Relaxed crystal structures

Mg2Mn3Si5N10 (Cm), relaxed in r2SCAN:
{"group": "Cm", "cell": {"a": 5.233, "b": 15.925, "c": 5.128, "beta": 90.04}, "sites": [["Si", "2a", 0, 0, 0], ["Si", "4b", 0.5117, 0.0976, -0.0219], ["Mg", "4b", 0.0192, 0.2002, -0.0252], ["Mn", "2a", 0.3543, 0, 0.4753], ["Mn", "4b", 0.8459, 0.1006, 0.4817], ["Si", "4b", 0.3643, 0.1989, 0.4778], ["N", "2a", 1.0096, 0, 0.3287], ["N", "4b", 0.484, 0.1121, 0.3125], ["N", "4b", 0.0463, 0.214, 0.3879], ["N", "2a", 0.3392, 0, 0.8969], ["N", "4b", 0.8319, 0.0879, 0.8904], ["N", "4b", 0.3833, 0.1838, 0.8185]]}

Mg2Mn3Si5P10 (P1), relaxed in r2SCAN:
{"group": "P1", "cell": {"a": 5.568, "b": 6.56, "c": 12.176, "alpha": 87.76, "beta": 89.95, "gamma": 115.07}, "sites": [["Mn", "1a", 0, 0, 0], ["Mn", "1a", 0.2958, 0.5959, 0.0894], ["Mn", "1a", 0.892, 0.7729, 0.2969], ["Si", "1a", 0.5732, 0.1843, 0.197], ["Si", "1a", 0.1936, 0.3668, 0.3867], ["Si", "1a", 0.4785, -0.0324, 0.4885], ["Si", "1a", 0.3946, 0.7905, 0.7974], ["Si", "1a", 0.6978, 0.3919, 0.9019], ["Mg", "1a", 0.777, 0.5641, 0.5939], ["Mg", "1a", 0.0829, 0.1785, 0.7002], ["P", "1a", 0.2111, 0.8953, 0.1512], ["P", "1a", 0.4799, 0.4721, 0.2434], ["P", "1a", 0.7848, 0.0859, 0.3437], ["P", "1a", 0.1209, 0.6613, 0.4403], ["P", "1a", 0.3586, 0.2417, 0.5277], ["P", "1a", 0.6492, 0.8777, 0.6411], ["P", "1a", 0.0016, 0.5038, 0.7645], ["P", "1a", 0.3336, 0.0913, 0.8507], ["P", "1a", 0.6013, 0.6871, 0.9343], ["P", "1a", 0.8693, 0.2975, 0.0536]]}

Ca2Mn3Si5N10 (P1), relaxed in r2SCAN:
{"group": "P1", "cell": {"a": 5.737, "b": 8.303, "c": 5.086, "alpha": 90, "beta": 89.9, "gamma": 110.44}, "sites": [["Mn", "1a", 0.2, 0.4, 0], ["Mn", "1a", 0.9274, 0.2404, 0.4851], ["Mn", "1a", 0.5316, 0.4038, 0.4994], ["Ca", "1a", 0.391, 0.8289, 0.9749], ["Ca", "1a", 0.7228, 0.8062, 0.4717], ["Si", "1a", -0.0136, 0.0179, -0.0039], ["Si", "1a", 0.5775, 0.2134, -0.0073], ["Si", "1a", 0.8259, 0.6006, 0.0068], ["Si", "1a", 0.3029, 0.0269, 0.4834], ["Si", "1a", 0.1205, 0.6145, 0.5048], ["N", "1a", 0.0461, 0.0455, 0.3291], ["N", "1a", 0.5585, 0.1751, 0.3307], ["N", "1a", 0.2351, 0.4636, 0.3871], ["N", "1a", 0.847, 0.5865, 0.3425], ["N", "1a", 0.3266, 0.8263, 0.4622], ["N", "1a", 0.2893, 0.0744, 0.8318], ["N", "1a", 0.835, 0.1582, 0.8846], ["N", "1a", 0.5758, 0.4166, 0.9094], ["N", "1a", 0.0801, 0.587, 0.8424], ["N", "1a", 0.794, 0.803, 0.9409]]}

Zn2Mn3Si5N10 (Cm), relaxed in r2SCAN:
{"group": "Cm", "cell": {"a": 5.217, "b": 15.715, "c": 5.14, "beta": 90.23}, "sites": [["Si", "2a", 0, 0, 0], ["Si", "4b", 0.5094, 0.0988, 0.9775], ["Zn", "4b", 0.018, 0.202, 0.9789], ["Mn", "2a", 0.3525, 0, 0.4763], ["Mn", "4b", 0.8428, 0.1008, 0.483], ["Si", "4b", 0.3592, 0.1994, 0.4721], ["N", "2a", 0.0087, 0, 0.3271], ["N", "4b", 0.4827, 0.1121, 0.3104], ["N", "4b", 0.0419, 0.2134, 0.3784], ["N", "2a", 0.3377, 0, 0.895], ["N", "4b", 0.8308, 0.0894, 0.8896], ["N", "4b", 0.376, 0.1855, 0.8143]]}

Mn3Ga4Si3N10 (C2), relaxed in r2SCAN:
{"group": "C2", "cell": {"a": 4.517, "b": 21.353, "c": 4.511, "beta": 90}, "sites": [["Mn", "2b", 0, 0.5, 0.5], ["Mn", "2a", 0, 0.5924, 0], ["Mn", "2b", 0, 0.9079, 0.5], ["Si", "2a", 0, 0.0001, 0], ["Si", "2b", 0, 0.0976, 0.5], ["Si", "2a", 0, 0.4026, 0], ["Ga", "2a", 0, 0.1974, 0], ["Ga", "2b", 0, 0.6977, 0.5], ["Ga", "2a", 0, 0.8045, 0], ["Ga", "2b", 0, 0.301, 0.5], ["N", "4c", 0.1871, 0.0479, 0.2556], ["N", "4c", 0.2551, 0.9522, 0.8136], ["N", "4c", 0.2279, 0.1455, 0.7201], ["N", "4c", 0.2821, 0.8548, 0.2311], ["N", "4c", 0.2584, 0.2502, 0.247]]}

MnSiN2 (I-42d), relaxed in r2SCAN:
{"group": "I-42d", "cell": {"a": 4.536, "c": 8.214}, "sites": [["Mn", "4a", 0, 0, 0], ["Si", "4b", 0, 0, 0.5], ["N", "8d", 0.3142, 0.25, 0.125]]}

Mn3Al4Si3N10 (C2), relaxed in r2SCAN:
{"group": "C2", "cell": {"a": 4.461, "b": 21.098, "c": 4.457, "beta": 90}, "sites": [["Mn", "2b", 0, 0.5, 0.5], ["Mn", "2a", 0, 0.595, 0], ["Mn", "2b", 0, 0.9053, 0.5], ["Si", "2a", 0, 0.0001, 0], ["Si", "2b", 0, 0.1003, 0.5], ["Si", "2a", 0, 0.3999, 0], ["Al", "2a", 0, 0.1994, 0], ["Al", "2b", 0, 0.6995, 0.5], ["Al", "2a", 0, 0.8023, 0], ["Al", "2b", 0, 0.2994, 0.5], ["N", "4c", 0.1882, 0.0491, 0.2556], ["N", "4c", 0.2552, 0.951, 0.8124], ["N", "4c", 0.2277, 0.1497, 0.7208], ["N", "4c", 0.2811, 0.8506, 0.2304], ["N", "4c", 0.2588, 0.2502, 0.2478]]}

Mg2Mn3Si5N10 (P1), relaxed in r2SCAN:
{"group": "P1", "cell": {"a": 4.494, "b": 5.304, "c": 9.815, "alpha": 87.56, "beta": 89.99, "gamma": 115.19}, "sites": [["Mn", "1a", 0, 0, 0], ["Mn", "1a", 0.3183, 0.6065, 0.0904], ["Mn", "1a", 0.8848, 0.7725, 0.2925], ["Si", "1a", 0.5857, 0.1938, 0.1974], ["Si", "1a", 0.1903, 0.3662, 0.393], ["Si", "1a", 0.4761, 0.9678, 0.4907], ["Si", "1a", 0.3996, 0.7917, 0.792], ["Si", "1a", 0.7063, 0.3953, 0.8963], ["Mg", "1a", 0.7791, 0.5665, 0.5932], ["Mg", "1a", 0.0852, 0.1768, 0.7002], ["N", "1a", 0.2434, 0.9164, 0.1549], ["N", "1a", 0.4581, 0.439, 0.255], ["N", "1a", 0.7814, 0.1128, 0.3506], ["N", "1a", 0.1498, 0.6606, 0.4441], ["N", "1a", 0.3515, 0.2295, 0.5221], ["N", "1a", 0.6346, 0.8814, 0.6377], ["N", "1a", 0.0147, 0.5145, 0.7683], ["N", "1a", 0.3742, 0.0958, 0.8424], ["N", "1a", 0.5986, 0.6732, 0.9142], ["N", "1a", 0.8465, 0.314, 0.053]]}

Mn3Ga4Si3N10 (P1), relaxed in r2SCAN:
{"group": "P1", "cell": {"a": 5.557, "b": 8.256, "c": 5.099, "alpha": 90.02, "beta": 90.04, "gamma": 109.87}, "sites": [["Mn", "1a", 0.2, 0.4, 0], ["Mn", "1a", 0.3873, 0.7914, 0.0021], ["Mn", "1a", 0.5099, 0.3953, 0.5041], ["Si", "1a", 0.5898, 0.1955, 0.0074], ["Si", "1a", 0.803, 0.5909, -0.0005], ["Si", "1a", 0.1135, 0.5947, 0.5038], ["Ga", "1a", -0.0159, -0.0068, 0.0077], ["Ga", "1a", 0.3162, -0.0067, 0.506], ["Ga", "1a", 0.907, 0.1964, 0.5061], ["Ga", "1a", 0.7209, 0.7876, 0.5058], ["N", "1a", -0.0153, -0.0046, 0.3885], ["N", "1a", 0.583, 0.181, 0.3486], ["N", "1a", 0.1627, 0.41, 0.4029], ["N", "1a", 0.8333, 0.6064, 0.3475], ["N", "1a", 0.3738, 0.7774, 0.4165], ["N", "1a", 0.3298, 0.0258, 0.8846], ["N", "1a", 0.8756, 0.1801, 0.8863], ["N", "1a", 0.5669, 0.3959, 0.9147], ["N", "1a", 0.0822, 0.595, 0.8451], ["N", "1a", 0.7384, 0.7716, 0.8873]]}

Mn3Ga4Si3N10 (P1), relaxed in r2SCAN:
{"group": "P1", "cell": {"a": 4.37, "b": 5.523, "c": 9.822, "alpha": 91.72, "beta": 90.08, "gamma": 113.25}, "sites": [["Mn", "1a", 0.3, 0.6, 0.1], ["Mn", "1a", 0.8737, 0.7681, 0.2754], ["Mn", "1a", 0.0729, 0.1808, 0.6902], ["Si", "1a", 0.5859, 0.1877, 0.1917], ["Si", "1a", 0.1787, 0.3709, 0.3862], ["Si", "1a", 0.3826, 0.7855, 0.7886], ["Ga", "1a", -0.0138, -0.0077, -0.0099], ["Ga", "1a", 0.4728, -0.0277, 0.4837], ["Ga", "1a", 0.7766, 0.5746, 0.5865], ["Ga", "1a", 0.6851, 0.3895, 0.8918], ["N", "1a", 0.2273, 0.9276, 0.1402], ["N", "1a", 0.4582, 0.4344, 0.252], ["N", "1a", 0.7938, 0.1122, 0.3334], ["N", "1a", 0.0957, 0.6481, 0.4352], ["N", "1a", 0.3661, 0.2767, 0.5211], ["N", "1a", 0.638, 0.8597, 0.6431], ["N", "1a", 0.0063, 0.5186, 0.7468], ["N", "1a", 0.3084, 0.0653, 0.8398], ["N", "1a", 0.5797, 0.6966, 0.923], ["N", "1a", 0.8563, 0.2833, 0.0526]]}
